InNbCN (P-6m2)

InNbCN was built from ScNbN2 (P63/mmc; itself a constructed crystal) by making a 2 + 2 superlattice of N and C (0001) planes (on the ordered crystal's own axes), then replacing Sc by In.

Method
r2SCAN: meta-GGA DFT (VASP), gave the structure
PBEsol: plane-wave DFT (VASP), relaxed for itself
RPA@r2SCAN: random-phase approximation (VASP), at the r2SCAN geometry
PET-MAD-S 1.6: machine-learned potential, relaxed for itself

Computing times, on virtual CPUs of a shared Intel Xeon server
Method | k-points | One run
r2SCAN (VASP) | 13×13×3 | not given
r2SCAN (GPAW) | 13×13×3 | 2.2 min on 8 CPUs
PBEsol (VASP) | 13×13×3 | not given
TPSS (VASP) | 13×13×3 | not given
RPA@r2SCAN (VASP) | n/a | not given
PET-MAD-S 1.6 | n/a | under 1 s on 1 CPU
One run is the wall time to compute the 8-atom cell from scratch, at fixed geometry with those k-points, plus any analysis of its bands, orbitals and charges, which differs between methods. The RPA's time for a cell covers about twenty starts of its program, on the primitive cell and several k-meshes, which count as one run.

The formation energy's elemental references include diamond-cubic C. The RPA's numerical error is about 5 meV per atom in a crystal with a clear gap and 15 in one without, or at times three times that, so it doesn't resolve smaller differences. The density of states is a broadened average over interpolated bands, and can be 20% or more from the value at the Fermi level itself.

Structure
The crystal is hexagonal (P-6m2). Its primitive cell in POSCAR format:
InNbCN
1.0
3.169 0 0
-1.5845 2.7444 0
0 0 11.1407
C N In Nb
2 2 2 2
Direct
0.3333 0.6667 0.6329
0.3333 0.6667 0.8671
0.6667 0.3333 0.3649
0.6667 0.3333 0.1351
0 0 0.9942
0 0 0.5058
0.3333 0.6667 0.25
0.6667 0.3333 0.75

Properties
Formation energy (eV/atom): r2SCAN gives 0.005, PBEsol gives 0.069, RPA@r2SCAN gives 0.072, PET-MAD-S 1.6 gives −0.062
Volume per atom (Å³): r2SCAN gives 12.11, PBEsol gives 11.93, PET-MAD-S 1.6 gives 11.94
Bulk modulus (GPa): PET-MAD-S 1.6 gives 230
Density of states at E_F (states/eV per atom): r2SCAN gives 0.52, PBEsol gives 0.60

It has no band gap in r2SCAN, and the states at the Fermi level are mainly Nb d.

Stability
At 0 K, PET-MAD-S 1.6 finds no imaginary vibration in a supercell of 32 atoms.